Relaxed structures: Pnma NiGe(011) on Fm-3m Cu(110)

2 cells of NiGe(011) on 8 of Cu(110), with [1-11] along [3-3-2]; the film is strained by +4.2% and −3.1% in the plane and −1.0% along its normal. The learned potential PET-MAD placed the film on the substrate, for up to three pairs of terminations. DFT then relaxed up to 6 Å on each side of the interface, with the rest of the substrate held and the rest of the film rigid, and the same atoms of each slab alone.

The interface (80 Cu, 32 Ge and 32 Ni atoms), relaxed in r2SCAN+rVV10:
144
Lattice="-7.5718 -3.5694 0 5.0479 -7.1388 0 0 0 36" pbc="T T F"
Cu -3.782 -8.925 6.537
Cu -1.258 -8.925 6.537
Cu -6.306 -5.356 6.537
Cu -3.782 -5.356 6.537
Cu -1.258 -5.356 6.537
Cu 1.266 -5.356 6.537
Cu -3.782 -1.787 6.537
Cu -1.258 -1.787 6.537
Cu -5.044 -7.141 7.673
Cu -2.52 -7.141 7.673
Cu 0.004 -7.141 7.673
Cu 2.528 -7.141 7.673
Cu -7.568 -3.571 7.673
Cu -5.044 -3.571 7.673
Cu -2.52 -3.571 7.673
Cu 0.004 -3.571 7.673
Cu -3.781 -8.923 8.97
Cu -1.257 -8.923 8.97
Cu -6.305 -5.354 8.97
Cu -3.781 -5.354 8.97
Cu -1.257 -5.354 8.97
Cu 1.267 -5.354 8.97
Cu -3.781 -1.785 8.97
Cu -1.257 -1.785 8.97
Cu -5.046 -7.139 10.205
Cu -2.523 -7.139 10.205
Cu 0.001 -7.139 10.205
Cu 2.525 -7.139 10.205
Cu -7.57 -3.57 10.205
Cu -5.046 -3.57 10.205
Cu -2.523 -3.57 10.205
Cu 0.001 -3.57 10.205
Cu -1.262 -8.924 11.443
Cu -3.786 -5.354 11.443
Cu -1.262 -5.354 11.443
Cu 1.262 -5.354 11.443
Cu 3.786 -5.354 11.443
Cu -3.786 -1.785 11.443
Cu -1.262 -1.785 11.443
Cu 1.262 -1.785 11.443
Cu -5.036 -7.134 12.718
Cu -2.521 -7.133 12.729
Cu 0.005 -7.121 12.678
Cu 2.522 -7.129 12.708
Cu -5.051 -3.602 12.722
Cu -2.529 -3.576 12.699
Cu -0.008 -3.562 12.715
Cu -0.005 -0.011 12.705
Cu -1.253 -8.936 13.904
Cu -3.807 -1.798 13.91
Cu -3.77 -8.924 13.988
Cu -3.779 -5.371 14.007
Cu -1.272 -5.335 13.962
Cu 1.264 -5.308 13.96
Cu -1.279 -1.778 13.969
Cu 1.265 -1.818 13.986
Cu -0.007 -7.08 15.124
Cu 2.504 -7.122 15.177
Cu -2.537 -3.532 15.192
Cu 0.017 -0.044 15.198
Cu -2.529 -7.151 15.281
Cu -5.058 -3.648 15.269
Cu 2.555 -3.616 15.272
Cu -0.041 -3.524 15.257
Cu -1.25 -8.924 16.288
Cu 1.217 -8.91 16.323
Cu 3.762 -5.497 16.543
Cu -1.338 -5.261 16.462
Cu 1.196 -5.291 16.486
Cu 1.307 -1.926 16.542
Cu -3.774 -5.422 16.563
Cu -1.221 -1.664 16.594
Cu -0.288 -7.167 17.501
Cu -2.629 -3.412 17.639
Cu 2.202 -7.222 17.652
Cu -7.051 -3.476 17.664
Cu 2.598 -3.693 17.892
Cu -0.084 -3.548 17.858
Cu -2.509 -8.078 18.32
Cu 0.15 -9.352 18.498
Ge -5.09 -4.646 18.581
Ge -2.294 -5.68 18.807
Ge 0.883 -5.681 18.97
Ge -1.122 -0.588 19.122
Ni 3.099 -5.527 19.692
Ni 0.63 -1.997 19.748
Ni -0.659 -7.287 19.901
Ni -3.273 -3.789 19.903
Ni -1.944 -9.867 20.084
Ni 1.815 -7.936 20.088
Ni -4.348 -6.253 20.154
Ni -0.727 -4.455 20.167
Ge 0.186 -9.354 20.94
Ge -2.8 -7.865 20.892
Ge 1.464 -3.947 20.884
Ge -1.605 -2.435 20.87
Ge 2.538 -6.444 21.831
Ge 0.531 -0.845 21.829
Ge -0.776 -6.155 21.911
Ge -3.801 -4.696 21.925
Ni -2.899 -9.544 22.687
Ni 0.844 -7.772 22.671
Ni -5.465 -6.038 22.723
Ni -1.657 -4.13 22.706
Ni -2.871 -6.675 22.997
Ni 0.912 -4.906 23.02
Ni -1.565 -1.303 22.997
Ni -5.408 -3.141 23.054
Ge -1.248 -8.243 23.845
Ge 3.043 -4.45 23.842
Ge -3.265 -2.619 23.835
Ge 0.019 -2.891 23.857
Ge 4.109 -6.896 24.791
Ge 0.821 -6.647 24.777
Ge -2.2 -5.111 24.791
Ge -5.489 -4.862 24.777
Ni -1.342 -10.002 25.619
Ni 2.424 -8.212 25.612
Ni -3.886 -6.427 25.612
Ni -0.08 -4.648 25.619
Ni -1.259 -7.064 25.94
Ni 2.478 -5.4 25.942
Ni -3.832 -3.615 25.942
Ni 0.003 -1.71 25.94
Ge 0.328 -8.702 26.683
Ge -2.95 -8.424 26.671
Ge 1.59 -3.348 26.683
Ge -1.688 -3.07 26.671
Ge 2.301 -7.062 27.787
Ge -0.755 -5.514 27.81
Ge -4.009 -5.277 27.787
Ge -7.065 -3.729 27.81
Ni 1.419 -4.966 28.416
Ni -4.891 -3.182 28.416
Ni -2.422 -6.939 28.451
Ni -1.16 -1.585 28.451
Ni 0.121 -7.541 28.672
Ni 3.913 -5.672 28.707
Ni -2.397 -3.888 28.707
Ni 1.383 -2.187 28.672
Ge -1.517 -8.898 29.544
Ge -4.534 -7.226 29.531
Ge -0.255 -3.544 29.544
Ge -3.272 -1.872 29.531

The strained slab of Pnma NiGe(011) alone (32 Ge and 32 Ni atoms), relaxed in r2SCAN+rVV10:
64
Lattice="-7.5718 -3.5694 0 5.0479 -7.1388 0 0 0 24" pbc="T T F"
Ge 1.13 -6.011 6.705
Ge -2.196 -5.883 6.716
Ge -5.181 -4.227 6.705
Ge -0.934 -0.529 6.716
Ni -0.523 -7.333 7.644
Ni 3.251 -5.672 7.614
Ni -3.059 -3.887 7.614
Ni 0.738 -1.979 7.644
Ni -1.844 -9.939 7.873
Ni 2 -7.967 7.867
Ni -4.31 -6.182 7.868
Ni -0.582 -4.584 7.873
Ge -2.709 -7.846 8.498
Ge 1.585 -4.034 8.481
Ge -1.448 -2.492 8.498
Ge -4.725 -2.249 8.481
Ge 2.528 -6.481 9.636
Ge -0.754 -6.19 9.625
Ge -3.782 -4.696 9.636
Ge 0.508 -0.836 9.625
Ni -2.9 -9.508 10.377
Ni 0.842 -7.829 10.381
Ni -5.468 -6.044 10.381
Ni -1.639 -4.154 10.377
Ni -2.852 -6.693 10.671
Ni 0.922 -4.906 10.675
Ni -5.388 -3.121 10.674
Ni -1.59 -1.339 10.671
Ge -1.244 -8.258 11.525
Ge 3.04 -4.436 11.513
Ge 0.018 -2.904 11.525
Ge -3.27 -2.651 11.513
Ge 4.095 -6.9 12.466
Ge 0.807 -6.652 12.453
Ge -2.215 -5.116 12.466
Ge -5.503 -4.867 12.453
Ni -1.356 -10.007 13.294
Ni 2.41 -8.217 13.288
Ni -3.9 -6.432 13.288
Ni -0.094 -4.653 13.294
Ni -1.274 -7.069 13.616
Ni 2.464 -5.405 13.617
Ni -3.846 -3.62 13.617
Ni -0.012 -1.715 13.616
Ge -2.964 -8.429 14.347
Ge -1.702 -3.075 14.347
Ge 0.313 -8.707 14.358
Ge 1.575 -3.353 14.358
Ge 2.287 -7.067 15.463
Ge -0.769 -5.519 15.485
Ge -4.023 -5.282 15.463
Ge -7.079 -3.734 15.485
Ni -2.436 -6.944 16.126
Ni 1.405 -4.971 16.091
Ni -4.905 -3.187 16.091
Ni -1.174 -1.59 16.126
Ni 0.107 -7.546 16.347
Ni 1.369 -2.192 16.347
Ni 3.898 -5.677 16.382
Ni -2.411 -3.892 16.382
Ge -1.531 -8.903 17.219
Ge -4.548 -7.231 17.207
Ge -0.269 -3.549 17.219
Ge -3.286 -1.877 17.207
